Relaxed crystal structures

Na4FeO3 (Cm), relaxed in r2SCAN:
{"group": "Im", "cell": {"a": 3.671, "b": 10.608, "c": 5.825, "beta": 104.78}, "sites": [["Fe", "2a", 0.333, 0, 0.333], ["O", "2a", 0.1987, 0, -0.0053], ["O", "4b", 0.3569, 0.1679, 0.4204], ["Na", "4b", 0.4505, 0.3581, 0.1801], ["Na", "4b", 0.257, 0.3547, 0.5972]]}

K2NaFeO2 (P42/mnm), relaxed in r2SCAN:
{"group": "P4_2/mnm", "cell": {"a": 5.707, "c": 7.498}, "sites": [["Fe", "2a", 0, 0, 0], ["Na", "2b", 0, 0, 0.5], ["K", "4d", 0, 0.5, 0.25], ["O", "4f", 0.2206, 0.2206, 0]]}

K4Fe2O3 (Ama2), relaxed in r2SCAN:
{"group": "Ama2", "cell": {"a": 7.663, "b": 17.351, "c": 5.782}, "sites": [["O", "4b", 0.25, 0.9189, 0], ["Fe", "4b", 0.25, 0.9987, 0.7931], ["Fe", "4b", 0.25, 0.8387, 0.1977], ["O", "4b", 0.25, 0.0682, 0.5685], ["O", "4b", 0.25, 0.7664, 0.4076], ["K", "4b", 0.25, 0.1634, 0.219], ["K", "4a", 0, 0, 0.2961], ["K", "8c", -0.0042, 0.1613, 0.7157]]}

KBaFeO2 (P4/nmm), relaxed in r2SCAN:
{"group": "P4/nmm", "origin": 2, "cell": {"a": 3.985, "c": 12.904}, "sites": [["O", "2c", 0.25, 0.25, 0.101], ["Fe", "2c", 0.25, 0.25, 0.2463], ["O", "2c", 0.25, 0.25, 0.3791], ["K", "2c", 0.25, 0.25, 0.5872], ["Ba", "2c", 0.25, 0.25, 0.8924]]}

KBa2FeO3 (P4mm), relaxed in r2SCAN:
{"group": "P4mm", "cell": {"a": 3.956, "c": 9.176}, "sites": [["Fe", "1a", 0, 0, 0], ["O", "1a", 0, 0, 0.1936], ["Ba", "1a", 0, 0, 0.4722], ["O", "1a", 0, 0, 0.8005], ["K", "1b", 0.5, 0.5, 0.2019], ["O", "1b", 0.5, 0.5, 0.5113], ["Ba", "1b", 0.5, 0.5, 0.7849]]}

K2NaFeO2 (P4/nmm), relaxed in r2SCAN:
{"group": "P4/nmm", "origin": 2, "cell": {"a": 4.869, "c": 10.055}, "sites": [["Na", "2a", 0.75, 0.25, 0], ["K", "2b", 0.75, 0.25, 0.5], ["O", "2c", 0.25, 0.25, 0.0424], ["Fe", "2c", 0.25, 0.25, 0.2198], ["O", "2c", 0.25, 0.25, 0.3953], ["K", "2c", 0.25, 0.25, 0.7805]]}

K3BaFeO3 (Cmcm), relaxed in r2SCAN:
{"group": "Cmcm", "cell": {"a": 5.424, "b": 24.037, "c": 5.411}, "sites": [["Ba", "4c", 0, 0.0553, 0.25], ["K", "4c", 0, 0.2506, 0.25], ["K", "4c", 0, 0.4473, 0.25], ["K", "4c", 0, 0.8418, 0.25], ["Fe", "4c", 0, 0.6547, 0.25], ["O", "4c", 0, 0.5806, 0.25], ["O", "4c", 0, 0.7283, 0.25], ["O", "4c", 0, 0.9524, 0.25]]}

K3SrFeO3 (Cmcm), relaxed in r2SCAN:
{"group": "Cmcm", "cell": {"a": 5.258, "b": 24.046, "c": 5.214}, "sites": [["Sr", "4c", 0, 0.0512, 0.25], ["K", "4c", 0, 0.2503, 0.25], ["K", "4c", 0, 0.4509, 0.25], ["K", "4c", 0, 0.844, 0.25], ["Fe", "4c", 0, 0.6497, 0.25], ["O", "4c", 0, 0.5756, 0.25], ["O", "4c", 0, 0.7233, 0.25], ["O", "4c", 0, 0.9529, 0.25]]}

K2NaFeO2 (Ama2), relaxed in r2SCAN:
{"group": "Ama2", "cell": {"a": 6.662, "b": 6.92, "c": 10.454}, "sites": [["Na", "4a", 0, 0, 0], ["K", "4a", 0, 0, 0.4646], ["O", "4b", 0.25, 0.224, 0.0388], ["Fe", "4b", 0.25, 0.2404, 0.2087], ["O", "4b", 0.25, 0.3014, 0.3741], ["K", "4b", 0.25, 0.6881, 0.2828]]}

K2NaFeO2 (Ibam), relaxed in r2SCAN:
{"group": "Ibam", "cell": {"a": 5.704, "b": 11.32, "c": 6.655}, "sites": [["Fe", "4c", 0, 0, 0], ["Na", "4b", 0.5, 0, 0.25], ["K", "8g", 0, 0.2444, 0.25], ["O", "8j", 0.2441, 0.1052, 0]]}
